Relaxed structures: P-3m1 HfS2(0001) on Pnnm FeP2(010)

7 cells of HfS2(0001) on 6 of FeP2(010), with [1-540] along [103]; the film is strained by +2.4% and −2.2% in the plane and +0.3% along its normal. The learned potential PET-MAD placed the film on the substrate, for up to three pairs of terminations. DFT then relaxed up to 6 Å on each side of the interface, with the rest of the substrate held and the rest of the film rigid, and the same atoms of each slab alone.

The interface (48 Fe, 28 Hf, 96 P and 56 S atoms), relaxed in r2SCAN+rVV10:
228
Lattice="8.1323 4.9182 0 -8.1323 4.9182 0 0 0 57.6" pbc="T T F"
P -5.42 4.105 7.12
P -2.709 4.105 7.12
P 0.001 4.105 7.12
P 2.712 4.105 7.12
P 5.423 4.105 7.12
P 0.001 9.023 7.12
Fe -4.067 2.541 7.955
Fe -1.356 2.541 7.955
Fe 1.354 2.541 7.955
Fe 4.065 2.54 7.955
Fe -1.356 7.459 7.955
Fe 1.354 7.459 7.955
P 0.001 0.899 8.566
P -5.421 5.817 8.566
P -2.71 5.817 8.566
P 0.001 5.817 8.566
P 2.711 5.817 8.566
P 5.422 5.817 8.566
P -4.066 3.309 9.938
P -1.356 3.309 9.938
P 1.355 3.309 9.938
P 4.066 3.309 9.938
P -1.356 8.227 9.938
P 1.355 8.227 9.938
Fe 0.001 0.005 10.653
Fe -5.421 4.923 10.653
Fe -2.71 4.923 10.653
Fe 0.001 4.923 10.653
Fe 2.712 4.923 10.653
Fe 5.422 4.923 10.653
P -1.354 1.607 11.382
P 1.356 1.606 11.382
P -4.065 6.525 11.382
P -1.354 6.525 11.382
P 1.356 6.525 11.382
P 4.067 6.525 11.382
P -5.422 4.078 12.709
P -2.711 4.078 12.709
P 0 4.078 12.709
P 2.711 4.078 12.709
P 5.422 4.078 12.709
P 0 8.996 12.709
Fe -4.066 2.459 13.443
Fe -1.355 2.459 13.443
Fe 1.355 2.459 13.443
Fe 4.066 2.459 13.443
Fe -1.355 7.377 13.443
Fe 1.355 7.377 13.443
P 0 0.84 14.178
P -5.422 5.758 14.178
P -2.711 5.758 14.178
P 0 5.758 14.178
P 2.711 5.758 14.178
P 5.422 5.758 14.178
P -4.066 3.299 15.519
P -1.355 3.299 15.519
P 1.355 3.299 15.519
P 4.066 3.299 15.519
P -1.355 8.217 15.519
P 1.355 8.217 15.519
Fe 0 0 16.254
Fe -5.421 4.918 16.254
Fe -2.711 4.918 16.254
Fe 0 4.918 16.254
Fe 2.711 4.918 16.254
Fe 5.422 4.918 16.254
P -1.355 1.619 16.988
P 1.355 1.619 16.988
P -4.066 6.537 16.988
P -1.355 6.537 16.988
P 1.355 6.537 16.988
P 4.066 6.537 16.988
P -5.422 4.078 18.33
P -2.711 4.078 18.33
P 0 4.078 18.33
P 2.711 4.078 18.33
P 5.422 4.078 18.33
P 0 8.996 18.33
Fe -4.066 2.459 19.064
Fe -1.355 2.459 19.064
Fe 1.355 2.459 19.064
Fe 4.066 2.459 19.064
Fe -1.355 7.377 19.064
Fe 1.355 7.377 19.064
P 0 0.84 19.799
P -5.422 5.758 19.799
P -2.711 5.758 19.799
P 0 5.758 19.799
P 2.711 5.758 19.799
P 5.422 5.758 19.799
P -4.066 3.299 21.14
P -1.355 3.299 21.14
P 1.355 3.299 21.14
P 4.066 3.299 21.14
P -1.355 8.217 21.14
P 1.355 8.217 21.14
Fe 0 0 21.875
Fe -5.421 4.918 21.875
Fe -2.711 4.918 21.875
Fe 0 4.918 21.875
Fe 2.711 4.918 21.875
Fe 5.422 4.918 21.875
P -1.355 1.619 22.609
P 1.355 1.619 22.609
P -4.066 6.537 22.609
P -1.355 6.537 22.609
P 1.355 6.537 22.609
P 4.066 6.537 22.609
P -5.41 4.044 23.912
P -2.703 4.059 23.945
P 0.011 4.057 23.942
P 2.716 4.066 23.939
P 5.44 4.059 23.95
P -0.003 8.984 23.946
Fe 1.374 2.447 24.687
Fe -1.35 2.452 24.689
Fe -4.052 7.375 24.696
Fe -1.341 7.351 24.731
Fe 1.356 7.37 24.67
Fe 4.084 7.354 24.684
P 0.005 0.848 25.413
P -5.408 5.744 25.354
P 0.028 5.731 25.424
P 5.446 5.738 25.426
P -2.697 5.753 25.418
P 2.714 5.752 25.411
P -4.034 3.307 26.705
P -1.342 3.31 26.736
P 1.364 8.271 26.657
P 1.443 3.318 26.755
P 4.056 3.408 26.759
P -1.319 8.268 26.826
Fe -5.397 4.926 27.345
Fe 0.079 0.069 27.464
Fe 0.019 4.859 27.457
Fe 5.488 4.927 27.494
Fe -2.742 4.951 27.507
Fe 2.678 5.016 27.47
P -4.102 6.53 27.964
P -1.255 6.426 28.095
P -1.409 1.647 28.173
P 1.445 1.625 28.155
P 4.001 6.65 28.219
P 1.523 6.728 28.185
S -3.22 4.157 29.712
S 0.834 9.276 29.694
S 0.009 3.516 29.811
S 5.769 4.673 29.948
S 2.482 5.13 29.996
S -4.304 7.17 30.059
S -1.085 6.557 30.245
Hf 2.791 7.673 30.413
Hf -1.95 2.189 30.726
Hf 1.506 1.608 30.838
Hf -0.631 8.643 31.628
Hf 4.046 4.401 31.727
Hf 0.519 4.979 31.703
Hf -3.094 5.656 31.715
S -5.269 4.896 32.35
S 4.289 6.708 32.394
S -0.404 1.091 32.475
S 1.106 7.199 32.597
S 2.02 3.379 32.814
S -1.512 4.167 32.821
S -2.563 7.8 33.019
S 0.1 2.803 35.78
S -3.385 3.506 35.78
S -6.87 4.208 35.78
S 5.909 4.911 35.78
S 2.424 5.613 35.78
S -1.062 6.316 35.78
S -4.547 7.019 35.78
Hf 1.642 1.384 37.215
Hf -1.843 2.087 37.215
Hf 3.966 4.195 37.215
Hf 0.48 4.897 37.215
Hf -3.005 5.6 37.215
Hf 2.804 7.708 37.215
Hf -0.681 8.41 37.215
S -0.307 0.665 38.649
S 2.016 3.476 38.649
S -1.469 4.178 38.649
S -4.954 4.881 38.649
S 4.34 6.286 38.649
S 0.854 6.989 38.649
S -2.631 7.691 38.649
S 0.1 2.803 41.681
S -3.385 3.506 41.681
S -6.87 4.208 41.681
S 5.909 4.911 41.681
S 2.424 5.613 41.681
S -1.062 6.316 41.681
S -4.547 7.019 41.681
Hf 1.642 1.384 43.116
Hf -1.843 2.087 43.116
Hf 3.966 4.195 43.116
Hf 0.48 4.897 43.116
Hf -3.005 5.6 43.116
Hf 2.804 7.708 43.116
Hf -0.681 8.41 43.116
S -0.307 0.665 44.55
S 2.016 3.476 44.55
S -1.469 4.178 44.55
S -4.954 4.881 44.55
S 4.34 6.286 44.55
S 0.854 6.989 44.55
S -2.631 7.691 44.55
S 0.057 2.756 47.557
S -3.428 3.459 47.557
S 5.866 4.864 47.557
S 2.381 5.567 47.557
S -1.104 6.269 47.557
S -4.59 6.972 47.557
S 1.219 9.08 47.557
Hf 1.597 1.329 48.99
Hf -1.889 2.032 48.99
Hf 3.92 4.14 48.99
Hf 0.435 4.843 48.99
Hf -3.05 5.545 48.99
Hf 2.758 7.653 48.99
Hf -0.727 8.356 48.99
S -0.352 0.611 50.425
S 1.972 3.422 50.425
S -1.513 4.124 50.425
S -4.999 4.827 50.425
S 4.295 6.232 50.425
S 0.81 6.935 50.425
S -2.675 7.637 50.425

The strained slab of P-3m1 HfS2(0001) alone (28 Hf and 56 S atoms), relaxed in r2SCAN+rVV10:
84
Lattice="8.1323 4.9182 0 -8.1323 4.9182 0 0 0 33.6" pbc="T T F"
S 0.378 2.701 6.545
S -3.106 3.404 6.545
S -6.592 4.105 6.544
S 6.188 4.808 6.545
S 2.702 5.51 6.543
S -0.784 6.214 6.545
S -4.268 6.916 6.544
Hf 1.915 1.274 7.978
Hf -1.571 1.976 7.979
Hf 4.238 4.085 7.977
Hf 0.752 4.787 7.979
Hf -2.733 5.489 7.98
Hf 3.075 7.597 7.976
Hf -0.409 8.3 7.98
S -0.032 0.558 9.411
S 2.291 3.369 9.41
S -1.194 4.071 9.411
S -4.68 4.773 9.411
S 4.614 6.179 9.41
S 1.13 6.882 9.41
S -2.355 7.585 9.411
S 0.331 2.639 12.411
S -3.155 3.342 12.411
S -6.64 4.044 12.411
S 6.139 4.747 12.411
S 2.654 5.449 12.411
S -0.831 6.152 12.411
S -4.316 6.855 12.411
Hf 1.873 1.22 13.846
Hf -1.613 1.923 13.846
Hf 4.196 4.031 13.846
Hf 0.711 4.734 13.846
Hf -2.774 5.436 13.846
Hf 3.034 7.544 13.846
Hf -0.451 8.246 13.846
S -0.077 0.501 15.28
S 2.247 3.312 15.28
S -1.239 4.014 15.28
S -4.724 4.717 15.28
S 4.57 6.122 15.28
S 1.085 6.825 15.28
S -2.4 7.527 15.28
S 0.331 2.639 18.312
S -3.155 3.342 18.312
S -6.64 4.044 18.312
S 6.139 4.747 18.312
S 2.654 5.449 18.312
S -0.831 6.152 18.312
S -4.316 6.855 18.312
Hf 1.873 1.22 19.747
Hf -1.613 1.923 19.747
Hf 4.196 4.031 19.747
Hf 0.711 4.734 19.747
Hf -2.774 5.436 19.747
Hf 3.034 7.544 19.747
Hf -0.451 8.246 19.747
S -0.077 0.501 21.181
S 2.247 3.312 21.181
S -1.239 4.014 21.181
S -4.724 4.717 21.181
S 4.57 6.122 21.181
S 1.085 6.825 21.181
S -2.4 7.527 21.181
S 0.288 2.592 24.188
S -3.197 3.295 24.188
S 6.097 4.7 24.188
S 2.611 5.403 24.188
S -0.874 6.106 24.188
S -4.359 6.808 24.188
S 1.45 8.916 24.188
Hf 1.827 1.166 25.622
Hf -1.658 1.868 25.622
Hf 4.151 3.976 25.622
Hf 0.665 4.679 25.622
Hf -2.82 5.381 25.622
Hf 2.989 7.489 25.622
Hf -0.496 8.192 25.622
S -0.121 0.447 27.057
S 2.203 3.258 27.057
S -1.283 3.96 27.057
S -4.768 4.663 27.057
S 4.526 6.068 27.057
S 1.041 6.771 27.057
S -2.444 7.473 27.057
